Relaxed structures: P42/mnm SnO2(100) on Pnma Zr3N4(101)

3 cells of SnO2(100) on 1 of Zr3N4(101), with [001] along [010]; the film is strained by +2.3% and +2.2% in the plane and −2.9% along its normal. The learned potential PET-MAD placed the film on the substrate, for up to three pairs of terminations. DFT then relaxed up to 6 Å on each side of the interface, with the rest of the substrate held and the rest of the film rigid, and the same atoms of each slab alone.

The strained slab of P42/mnm SnO2(100) alone (48 O and 24 Sn atoms), relaxed in r2SCAN+rVV10:
72
Lattice="3.2794 0 0 0 14.5696 0 0 0 32" pbc="T T F"
O 2.463 0.309 6.881
O 2.463 5.166 6.882
O 2.463 10.022 6.882
Sn 0.823 4.588 7.902
Sn 0.823 9.445 7.902
Sn 0.823 14.301 7.902
O 2.463 3.489 8.774
O 2.463 8.346 8.774
O 2.463 13.202 8.774
O 0.824 1.151 9.338
O 0.824 6.007 9.338
O 0.824 10.864 9.338
Sn 2.463 2.089 10.243
Sn 2.463 6.945 10.243
Sn 2.463 11.802 10.243
O 0.824 3.005 11.158
O 0.824 7.862 11.158
O 0.824 12.718 11.158
O 2.464 0.569 11.617
O 2.464 5.425 11.617
O 2.464 10.281 11.617
Sn 0.824 4.52 12.54
Sn 0.824 9.376 12.54
Sn 0.824 14.233 12.54
O 2.463 3.632 13.481
O 2.463 8.489 13.481
O 2.463 13.345 13.481
O 0.824 1.205 13.905
O 0.824 6.062 13.905
O 0.824 10.918 13.905
Sn 2.464 2.091 14.847
Sn 2.464 6.948 14.847
Sn 2.464 11.805 14.847
O 0.825 2.981 15.787
O 0.825 7.837 15.787
O 0.825 12.694 15.787
O 2.464 0.55 16.213
O 2.464 5.407 16.213
O 2.464 10.264 16.213
Sn 0.824 4.52 17.155
Sn 0.824 9.376 17.155
Sn 0.824 14.233 17.155
O 2.463 3.632 18.096
O 2.463 8.489 18.096
O 2.463 13.345 18.096
O 0.824 1.205 18.52
O 0.824 6.062 18.52
O 0.824 10.918 18.52
Sn 2.464 2.091 19.462
Sn 2.464 6.948 19.462
Sn 2.464 11.805 19.462
O 0.825 2.996 20.384
O 0.825 7.852 20.384
O 0.825 12.709 20.384
O 2.461 0.574 20.847
O 2.461 5.43 20.847
O 2.461 10.287 20.847
Sn 0.821 4.516 21.765
Sn 0.821 9.372 21.765
Sn 0.821 14.229 21.765
O 2.46 3.582 22.669
O 2.46 8.438 22.669
O 2.46 13.295 22.669
O 0.821 1.065 23.229
O 0.821 5.922 23.229
O 0.821 10.778 23.229
Sn 2.459 2.153 24.107
Sn 2.459 7.01 24.107
Sn 2.459 11.866 24.107
O 0.82 2.718 25.134
O 0.82 7.575 25.134
O 0.82 12.431 25.134
